Relaxed structures: InAs/Zn0.5Cd0.5Se0.5625Te0.4375 on GaSb(110)

Each layer is strained to the substrate's lattice, and an alloy is one quasirandom cell.

Bulk Zn0.5Cd0.5Se0.5625Te0.4375, strained in its (110) plane (8 Cd, 9 Se, 7 Te and 8 Zn atoms), relaxed in r2SCAN+rVV10:
32
Lattice="8.6394 0 0 0 12.218 0 0 0 8.5261" pbc="T T T"
Zn 4.18 0.043 0.929
Te 6.431 4.567 0.944
Se 2.126 10.852 0.914
Zn 0.144 0.13 1.002
Zn 4.268 6.037 1.028
Cd 0.048 6.258 1.031
Te 6.512 10.964 1.047
Te 2.197 4.435 1.061
Se 0.162 1.441 3.099
Cd 6.554 2.847 3.136
Te 4.28 7.574 3.139
Te 4.179 1.359 3.229
Se 0.046 7.73 3.246
Cd 2.132 9.386 3.162
Zn 2.094 2.958 3.264
Cd 6.516 9.255 3.269
Cd 0.04 0.049 5.378
Se 2.081 4.273 5.353
Te 6.547 4.423 5.429
Cd 4.171 5.889 5.365
Cd 0.15 6.128 5.374
Se 6.393 10.88 5.359
Se 2.247 10.755 5.464
Zn 4.286 12.173 5.479
Se 4.286 1.498 7.441
Zn 2.162 2.896 7.415
Se 0.154 7.832 7.419
Cd 6.529 9.204 7.4
Zn 6.463 2.822 7.497
Te 4.17 7.683 7.518
Zn 2.101 9.336 7.475
Se 0.024 1.593 7.551

A superlattice of the two layers (32 As, 16 Cd, 32 In, 18 Se, 14 Te and 16 Zn atoms), relaxed in r2SCAN:
128
Lattice="8.6394 0 0 0 12.218 0 0 0 34.2257" pbc="T T T"
As 2.163 4.475 0.925
As 6.489 4.503 0.973
As 2.146 10.693 0.971
In 0.025 6.017 1.065
As 6.489 10.764 1.068
In 4.296 12.206 1.098
In 0.021 0.004 1.165
In 4.311 5.972 1.168
As 8.635 7.642 3.148
In 2.157 9.179 3.132
As 4.315 1.579 3.194
In 2.153 3.095 3.171
In 6.483 3.1 3.194
As 4.319 7.646 3.202
In 6.477 9.188 3.167
As 0.002 1.581 3.254
In 4.314 0.011 5.323
As 2.158 4.622 5.327
As 6.473 4.62 5.347
In 8.635 6.141 5.329
As 2.159 10.695 5.307
As 6.473 10.7 5.335
In 8.638 -0.001 5.362
In 4.316 6.145 5.37
As 4.312 1.545 7.474
As 8.637 1.545 7.499
In 2.154 3.073 7.466
In 6.475 3.066 7.476
As 4.314 7.672 7.514
As 8.636 7.672 7.478
In 2.156 9.193 7.476
In 6.474 9.19 7.49
In 4.311 0.029 9.639
As 2.151 4.603 9.62
As 6.476 4.611 9.614
In 4.311 6.123 9.648
In 8.636 6.132 9.623
As 2.153 10.72 9.631
As 6.475 10.728 9.629
In 8.637 0.029 9.66
As 4.317 1.574 11.78
As 8.63 1.559 11.809
In 2.149 3.084 11.777
In 6.478 3.095 11.764
As 8.631 7.648 11.783
As 4.317 7.653 11.795
In 2.153 9.171 11.769
In 6.476 9.179 11.758
In 4.316 0.047 13.933
As 2.159 4.623 13.928
As 6.471 4.612 13.922
As 2.166 10.743 13.89
As 6.462 10.73 13.886
In 8.632 0.02 13.963
In 8.636 6.141 13.962
In 4.313 6.154 13.97
In 6.472 2.942 15.957
In 2.159 2.98 15.977
In 6.454 9.131 15.966
In 2.169 9.187 15.996
As 0.015 1.487 16.146
As 4.297 1.467 16.146
As 0.01 7.714 16.074
As 4.292 7.635 16.152
Zn 4.188 0.03 18.113
Zn 0.136 0.113 18.145
Zn 4.282 6.175 18.089
Te 6.418 4.64 18.213
Se 2.135 10.82 18.158
Te 6.505 10.88 18.207
Cd 0.038 6.328 18.265
Te 2.216 4.541 18.37
Se 0.16 1.406 20.27
Cd 6.548 2.799 20.32
Te 4.281 7.571 20.308
Te 4.181 1.314 20.433
Cd 2.137 9.366 20.417
Zn 2.1 2.918 20.476
Se 0.046 7.731 20.52
Cd 6.512 9.233 20.486
Cd 4.185 5.856 22.519
Cd 0.035 0.042 22.573
Se 2.088 4.244 22.557
Te 6.55 4.378 22.623
Cd 0.146 6.089 22.608
Se 6.397 10.868 22.563
Se 2.244 10.755 22.692
Zn 4.289 12.159 22.696
Zn 2.167 2.878 24.62
Se 0.159 7.806 24.641
Cd 6.533 9.176 24.602
Se 4.291 1.48 24.657
Zn 6.469 2.804 24.714
Te 4.175 7.655 24.68
Zn 2.104 9.311 24.68
Se 0.028 1.574 24.753
Se 2.129 10.828 26.642
Zn 4.184 0.008 26.656
Zn 0.143 0.103 26.724
Te 6.439 4.545 26.685
Zn 4.283 6.025 26.725
Te 2.211 4.423 26.78
Cd 0.056 6.235 26.781
Te 6.515 10.935 26.774
Se 0.164 1.421 28.814
Te 4.283 7.56 28.84
Cd 6.552 2.815 28.877
Cd 2.142 9.375 28.896
Te 4.178 1.326 28.953
Zn 2.099 2.931 28.968
Se 0.047 7.73 28.977
Cd 6.51 9.248 29.013
Cd 4.179 5.83 31.032
Cd 0.041 0.04 31.096
Se 2.077 4.244 31.053
Cd 0.149 6.097 31.066
Se 6.404 10.858 31.118
Te 6.556 4.399 31.168
Se 2.237 10.726 31.206
Zn 4.286 12.152 31.207
Se 4.308 1.555 33.129
Te 4.212 7.681 33.145
Zn 2.166 2.984 33.206
Se 0.149 7.713 33.182
Cd 6.577 9.222 33.205
Zn 2.095 9.28 33.223
Se 0.011 1.625 33.251
Zn 6.473 2.928 33.334
